Relaxed surfaces of Nb3GaSi (Pmc21)

Miller indices refer to the conventional cell with roughly a = 3.5 Å, b = 6.8 Å, c = 6.8 Å. A slab's termination, or an adsorbate's site, needn't be the most stable one. Unless it was free, the lattice is the bulk crystal's, which may come from another functional.

A (121) slab (8 Ga, 24 Nb and 8 Si atoms), relaxed in r2SCAN with the first 26 atoms held:
40
Lattice="7.6521 0 0 -3.2165 9.2527 0 0 0 23.1569" pbc="T T F"
Si -2.433 7.553 6.062
Si 2.24 5.246 6.159
Nb 0.471 0.847 6.36
Ga 5.38 1.188 6.517
Nb -0.305 6.108 6.532
Ga 0.578 3.524 6.578
Nb -0.242 9.085 6.605
Nb 3.153 2.708 6.65
Nb 2.704 7.709 7.009
Nb 4.444 5.501 7.571
Nb 6.328 3.087 8.443
Si 6.814 0.465 8.503
Si 0.575 7.424 8.486
Nb -2.035 8.113 8.706
Nb 1.418 1.869 8.798
Nb 1.697 5.023 8.787
Ga 3.683 3.321 9.054
Ga -0.948 5.61 9.076
Nb 4.204 0.622 9.209
Nb 2.831 7.589 9.91
Nb 4.719 5.188 10.747
Si 2.184 0.272 10.789
Si 5.206 2.566 10.806
Nb 7.226 0.961 11.009
Nb -0.191 3.97 11.101
Nb 0.089 7.124 11.09
Ga 2.11 5.409 11.338
Ga -2.554 7.712 11.376
Nb 2.583 2.724 11.557
Nb 4.428 0.47 12.285
Nb 3.001 7.39 12.888
Nb 5.597 3.199 13.155
Nb 1.655 0.011 13.301
Si 0.498 2.404 13.326
Nb -1.73 6.037 13.308
Si 3.533 4.815 13.402
Nb 0.844 4.93 13.567
Ga 6.633 0.569 13.858
Ga 0.471 7.585 13.888
Nb 2.961 2.352 14.19

A (121) slab (8 Ga, 24 Nb and 8 Si atoms), relaxed in r2SCAN with the first 21 atoms held:
40
Lattice="7.6521 0 0 -3.2165 9.2527 0 0 0 23.1569" pbc="T T F"
Nb 2.982 2.318 6.497
Ga 6.619 0.573 6.811
Ga 0.474 7.589 6.772
Nb 0.838 4.925 7.08
Si 0.507 2.398 7.341
Si 3.531 4.803 7.26
Nb -1.731 6.034 7.347
Nb 1.66 0.009 7.364
Nb 5.6 3.192 7.507
Nb 3.005 7.386 7.767
Nb 4.439 0.437 8.443
Nb 2.595 2.723 9.144
Ga 2.074 5.422 9.299
Ga -2.556 7.711 9.277
Nb 7.226 0.961 9.648
Nb -0.191 3.97 9.556
Nb 0.089 7.124 9.566
Si 2.184 0.272 9.868
Si 5.206 2.566 9.851
Nb 4.719 5.188 9.91
Nb 2.831 7.589 10.747
Nb 4.205 0.634 11.48
Ga 3.711 3.353 11.594
Ga -0.967 5.602 11.597
Nb 1.405 1.881 11.896
Nb 1.665 5 11.874
Nb -2.03 8.107 11.934
Si 0.582 7.438 12.135
Si 6.77 0.471 12.154
Nb 6.329 3.077 12.263
Nb 4.437 5.506 13.095
Nb 2.691 7.706 13.647
Nb 3.151 2.71 13.996
Nb -0.239 9.078 14.049
Ga 0.573 3.525 14.121
Nb -0.296 6.122 14.116
Ga 5.374 1.181 14.167
Nb 0.459 0.847 14.296
Si 2.236 5.246 14.497
Si -2.435 7.556 14.582

A (121) slab with H added as an adsorbate (8 Ga, 1 H, 24 Nb and 8 Si atoms), relaxed in r2SCAN with the first 21 atoms held:
41
Lattice="7.6521 0 0 -3.2165 9.2527 0 0 0 23.1569" pbc="T T F"
Nb 2.982 2.318 6.497
Ga 6.619 0.573 6.811
Ga 0.474 7.589 6.772
Nb 0.838 4.925 7.08
Si 0.507 2.398 7.341
Si 3.531 4.803 7.26
Nb -1.731 6.034 7.347
Nb 1.66 0.009 7.364
Nb 5.6 3.192 7.507
Nb 3.005 7.386 7.767
Nb 4.439 0.437 8.443
Nb 2.595 2.723 9.144
Ga 2.074 5.422 9.299
Ga -2.556 7.711 9.277
Nb 7.226 0.961 9.648
Nb -0.191 3.97 9.556
Nb 0.089 7.124 9.566
Si 2.184 0.272 9.868
Si 5.206 2.566 9.851
Nb 4.719 5.188 9.91
Nb 2.831 7.589 10.747
Nb 4.198 0.625 11.475
Ga 3.71 3.351 11.592
Ga -0.968 5.6 11.595
Nb 1.407 1.876 11.901
Nb 1.673 4.999 11.875
Nb -2.028 8.11 11.94
Si 6.766 0.474 12.148
Si 0.589 7.429 12.131
Nb 6.307 3.078 12.277
Nb 4.436 5.508 13.093
Nb 2.698 7.719 13.651
Nb 3.123 2.711 13.987
Ga 0.551 3.546 14.099
Nb -0.306 6.127 14.117
Nb -0.237 9.048 14.063
Ga 5.362 1.174 14.157
Nb 0.433 0.862 14.315
Si 2.227 5.248 14.501
Si -2.438 7.563 14.589
H 2.25 1.262 15.196

A (121) slab with H added as an adsorbate (8 Ga, 1 H, 24 Nb and 8 Si atoms), relaxed in r2SCAN with the first 26 atoms held:
41
Lattice="7.6521 0 0 -3.2165 9.2527 0 0 0 23.1569" pbc="T T F"
Si -2.433 7.553 6.062
Si 2.24 5.246 6.159
Nb 0.471 0.847 6.36
Ga 5.38 1.188 6.517
Nb -0.305 6.108 6.532
Ga 0.578 3.524 6.578
Nb -0.242 9.085 6.605
Nb 3.153 2.708 6.65
Nb 2.704 7.709 7.009
Nb 4.444 5.501 7.571
Nb 6.328 3.087 8.443
Si 6.814 0.465 8.503
Si 0.575 7.424 8.486
Nb -2.035 8.113 8.706
Nb 1.418 1.869 8.798
Nb 1.697 5.023 8.787
Ga 3.683 3.321 9.054
Ga -0.948 5.61 9.076
Nb 4.204 0.622 9.209
Nb 2.831 7.589 9.91
Nb 4.719 5.188 10.747
Si 2.184 0.272 10.789
Si 5.206 2.566 10.806
Nb 7.226 0.961 11.009
Nb -0.191 3.97 11.101
Nb 0.089 7.124 11.09
Ga 2.107 5.405 11.338
Ga -2.564 7.715 11.365
Nb 2.602 2.723 11.55
Nb 4.435 0.455 12.283
Nb 3.004 7.376 12.893
Nb 5.615 3.192 13.182
Si 0.529 2.358 13.277
Nb -1.728 6.057 13.301
Nb -1.559 9.238 13.295
Si 3.548 4.814 13.382
Nb 0.86 4.881 13.585
Ga 6.636 0.561 13.862
Ga 0.476 7.567 13.892
Nb 2.977 2.347 14.182
H -0.989 4.586 14.389

A (121) slab with H added as an adsorbate (8 Ga, 1 H, 24 Nb and 8 Si atoms), relaxed in r2SCAN with the first 26 atoms held:
41
Lattice="7.6521 0 0 -3.2165 9.2527 0 0 0 23.1569" pbc="T T F"
Si -2.433 7.553 6.062
Si 2.24 5.246 6.159
Nb 0.471 0.847 6.36
Ga 5.38 1.188 6.517
Nb -0.305 6.108 6.532
Ga 0.578 3.524 6.578
Nb -0.242 9.085 6.605
Nb 3.153 2.708 6.65
Nb 2.704 7.709 7.009
Nb 4.444 5.501 7.571
Nb 6.328 3.087 8.443
Si 6.814 0.465 8.503
Si 0.575 7.424 8.486
Nb -2.035 8.113 8.706
Nb 1.418 1.869 8.798
Nb 1.697 5.023 8.787
Ga 3.683 3.321 9.054
Ga -0.948 5.61 9.076
Nb 4.204 0.622 9.209
Nb 2.831 7.589 9.91
Nb 4.719 5.188 10.747
Si 2.184 0.272 10.789
Si 5.206 2.566 10.806
Nb 7.226 0.961 11.009
Nb -0.191 3.97 11.101
Nb 0.089 7.124 11.09
Ga 2.113 5.403 11.342
Ga -2.55 7.714 11.374
Nb 2.576 2.718 11.55
Nb 4.431 0.465 12.273
Nb 3.022 7.373 12.888
Nb 5.571 3.171 13.161
Si 0.465 2.398 13.283
Nb -1.727 6.031 13.302
Nb 1.702 0.019 13.364
Si 3.542 4.803 13.412
Nb 0.847 4.908 13.57
Ga 6.621 0.554 13.863
Ga 0.509 7.545 13.859
Nb 2.894 2.331 14.211
H 2.268 0.695 15.068

A (121) slab (8 Ga, 24 Nb and 8 Si atoms), relaxed in HSE06+D4 with the first 21 atoms held:
40
Lattice="7.6521 0 0 -3.2165 9.2527 0 0 0 23.1569" pbc="T T F"
Nb 2.982 2.318 6.497
Ga 6.619 0.573 6.811
Ga 0.474 7.589 6.772
Nb 0.838 4.925 7.08
Si 0.507 2.398 7.341
Si 3.531 4.803 7.26
Nb -1.731 6.034 7.347
Nb 1.66 0.009 7.364
Nb 5.6 3.192 7.507
Nb 3.005 7.386 7.767
Nb 4.439 0.437 8.443
Nb 2.595 2.723 9.144
Ga 2.074 5.422 9.299
Ga -2.556 7.711 9.277
Nb 7.226 0.961 9.648
Nb -0.191 3.97 9.556
Nb 0.089 7.124 9.566
Si 2.184 0.272 9.868
Si 5.206 2.566 9.851
Nb 4.719 5.188 9.91
Nb 2.831 7.589 10.747
Nb 4.212 0.627 11.45
Ga 3.706 3.354 11.578
Ga -0.965 5.592 11.578
Nb 1.66 4.998 11.845
Nb 1.404 1.873 11.865
Nb -2.01 8.107 11.9
Si 6.782 0.462 12.124
Si 0.593 7.435 12.105
Nb 6.319 3.064 12.229
Nb 4.443 5.514 13.049
Nb 2.707 7.699 13.597
Nb 3.12 2.691 13.956
Nb -0.238 9.061 13.998
Ga 5.369 1.175 14.116
Ga 0.559 3.526 14.064
Nb -0.284 6.128 14.078
Nb 0.484 0.851 14.238
Si 2.244 5.241 14.432
Si -2.429 7.554 14.515

A (121) slab with H added as an adsorbate (8 Ga, 1 H, 24 Nb and 8 Si atoms), relaxed in HSE06+D4 with the first 21 atoms held:
41
Lattice="7.6521 0 0 -3.2165 9.2527 0 0 0 23.1569" pbc="T T F"
Nb 2.982 2.318 6.497
Ga 6.619 0.573 6.811
Ga 0.474 7.589 6.772
Nb 0.838 4.925 7.08
Si 0.507 2.398 7.341
Si 3.531 4.803 7.26
Nb -1.731 6.034 7.347
Nb 1.66 0.009 7.364
Nb 5.6 3.192 7.507
Nb 3.005 7.386 7.767
Nb 4.439 0.437 8.443
Nb 2.595 2.723 9.144
Ga 2.074 5.422 9.299
Ga -2.556 7.711 9.277
Nb 7.226 0.961 9.648
Nb -0.191 3.97 9.556
Nb 0.089 7.124 9.566
Si 2.184 0.272 9.868
Si 5.206 2.566 9.851
Nb 4.719 5.188 9.91
Nb 2.831 7.589 10.747
Nb 4.206 0.614 11.441
Ga 3.706 3.353 11.568
Ga -0.963 5.592 11.576
Nb 1.671 4.998 11.847
Nb 1.413 1.865 11.88
Nb -2.009 8.107 11.906
Si 6.778 0.468 12.115
Si 0.601 7.427 12.103
Nb 6.296 3.069 12.251
Nb 4.437 5.515 13.043
Nb 2.717 7.717 13.605
Nb 3.103 2.702 13.934
Ga 0.544 3.543 14.045
Nb -0.232 9.037 14.01
Ga 5.361 1.177 14.112
Nb -0.295 6.129 14.079
Nb 0.449 0.853 14.261
Si 2.237 5.243 14.436
Si -2.427 7.556 14.525
H 2.249 1.247 15.119
